Relaxed structures from a DFT study of these cases:
- solid Ti(C4H10Se)2Cl4 (C4H10Se has SMILES CC[Se]CC); molecular crystal, 4 formula units per primitive cell
- gaseous Ti(C4H10Se)2Cl4 (C4H10Se has SMILES CC[Se]CC); 4 formula units per primitive cell

They can include metastable forms, forms that only their symmetry keeps from distorting, and reference structures, such as a clean host or a free molecule. Many lattices were held, and may come from another functional.

The crystal (Ti(C4H10Se)2Cl4), relaxed in rev-vdW-DF2 with the lattice free:
{"group": "P2_1/c", "cell": {"a": 8.003, "b": 13.019, "c": 16.664, "beta": 104.52}, "sites": [["C", "4e", 0.0981, 0.6988, 0.5846], ["C", "4e", 0.1438, 0.0135, 0.8546], ["C", "4e", 0.1903, 0.6154, 0.6428], ["C", "4e", 0.1941, 0.1046, 0.6275], ["C", "4e", 0.2336, 0.0243, 0.569], ["C", "4e", 0.291, 0.0115, 0.9325], ["C", "4e", 0.4063, 0.6952, 0.9452], ["C", "4e", 0.4645, 0.7036, 0.8653], ["Cl", "4e", 0.0123, 0.7263, 0.2824], ["Cl", "4e", 0.188, 0.0291, 0.338], ["Cl", "4e", 0.3978, 0.233, 0.8337], ["Cl", "4e", 0.4895, 0.0616, 0.2272], ["H", "4e", 0.0353, 0.2111, 0.9107], ["H", "4e", 0.0549, 0.1182, 0.6175], ["H", "4e", 0.0945, 0.6815, 0.5194], ["H", "4e", 0.1244, 0.0896, 0.8251], ["H", "4e", 0.1607, 0.5437, 0.3088], ["H", "4e", 0.1686, 0.7283, 0.1016], ["H", "4e", 0.1693, 0.5482, 0.0783], ["H", "4e", 0.1859, 0.0472, 0.5036], ["H", "4e", 0.1951, 0.632, 0.708], ["H", "4e", 0.248, 0.085, 0.6931], ["H", "4e", 0.2677, 0.6757, 0.9304], ["H", "4e", 0.2751, 0.0703, 0.9775], ["H", "4e", 0.3015, 0.5642, 0.4631], ["H", "4e", 0.3224, 0.6024, 0.6372], ["H", "4e", 0.3728, 0.008, 0.5812], ["H", "4e", 0.3952, 0.7359, 0.3243], ["H", "4e", 0.4137, 0.0262, 0.9158], ["H", "4e", 0.4247, 0.7318, 0.4796], ["H", "4e", 0.4525, 0.6309, 0.8306], ["H", "4e", 0.4777, 0.6355, 0.9868], ["Se", "4e", 0.0793, 0.0214, 0.1197], ["Se", "4e", 0.2876, 0.2425, 0.6116], ["Ti", "4e", 0.2514, 0.1446, 0.2492]]}

A free molecule (8 C, 4 Cl, 20 H, 2 Se and 1 Ti atoms), relaxed in rev-vdW-DF2:
35
pbc="F F F"
H 4.028 -1.95 -2.644
H 3.587 -1.726 -0.935
H 4.139 -0.336 -1.898
H 3.155 1.613 -3.141
H 3.075 2.612 -1.668
H 2.468 3.246 -3.218
H -1.993 3.098 2.829
H -0.949 2.628 1.472
H -0.499 2.175 3.139
H -2.337 -3.028 4.205
H -0.663 -2.474 3.949
H -1.923 -1.319 4.447
H 1.509 -1.925 -2.356
H 2.028 -0.537 -3.349
H 0.603 1.508 -3.203
H 0.531 2.539 -1.755
H -2.98 1.111 1.605
H -2.507 0.648 3.274
H -1.801 -2.808 1.718
H -3.106 -1.69 2.19
Cl -0.355 -2.666 -0.623
Cl -1.288 -0.873 -3.379
Cl -3.546 -1.455 -0.713
Cl -1.959 1.516 -1.027
Se 1.164 0.223 -1.112
Se -0.993 -0.454 1.601
C 3.546 -1.261 -1.931
C 2.542 2.342 -2.592
C -1.342 2.296 2.443
C -1.72 -2.2 3.82
C 2.11 -1.007 -2.358
C 1.149 1.813 -2.298
C -2.138 1.009 2.304
C -2.052 -1.953 2.359
Ti -1.483 -0.717 -1.155

A free molecule (8 C, 4 Cl, 20 H, 2 Se and 1 Ti atoms), relaxed in rev-vdW-DF2:
35
pbc="F F F"
H -1.791 -3.555 4.065
H -0.207 -3.506 3.251
H -1.629 -4.161 2.404
H -0.632 -3.845 -1.277
H -1.017 -2.332 -2.143
H -2.189 -3.666 -2.128
H 1.143 2.721 -3.802
H 1.596 3.483 -2.266
H -0.03 2.779 -2.463
H 4.081 3.642 0.472
H 4.241 1.87 0.392
H 3.808 2.799 -1.065
H -1.234 -1.197 3.262
H -2.695 -1.816 2.452
H -2.476 -3.378 0.382
H -2.895 -1.867 -0.491
H 2.614 1.154 -2.469
H 0.982 0.471 -2.691
H 2.036 2.529 1.478
H 1.58 3.44 0.021
Cl -0.202 1.185 2.499
Cl -3.374 0.743 1.264
Cl -1.305 3.349 0.118
Cl -1.691 0.469 -1.678
Se -0.769 -1.598 0.85
Se 1.374 0.939 -0.294
C -1.289 -3.379 3.099
C -1.437 -3.136 -1.522
C 1.032 2.648 -2.708
C 3.66 2.728 0.023
C -1.619 -1.983 2.6
C -2.089 -2.579 -0.267
C 1.548 1.299 -2.243
C 2.192 2.609 0.394
Ti -1.317 1.142 0.479
